Relaxed surfaces of TiN4Si2 (P-3m1)

Miller indices refer to the conventional cell with roughly a = 2.9 Å, c = 9.8 Å. A slab's termination, or an adsorbate's site, needn't be the most stable one. Unless it was free, the lattice is the bulk crystal's, which may come from another functional.

A (0001) slab (8 N, 4 Si and 2 Ti atoms), relaxed in r2SCAN:
14
Lattice="2.9348 0 0 -1.4674 2.5416 0 0 0 31.1937" pbc="T T F"
N 0 1.694 7.348
Si 1.467 0.847 7.84
N 1.467 0.847 9.577
Ti 0 0 10.701
N 0 1.694 11.825
Si 0 1.694 13.563
N 1.467 0.847 14.051
N 0 1.694 17.142
Si 1.467 0.847 17.631
N 1.467 0.847 19.369
Ti 0 0 20.493
N 0 1.694 21.616
Si 0 1.694 23.354
N 1.467 0.847 23.845
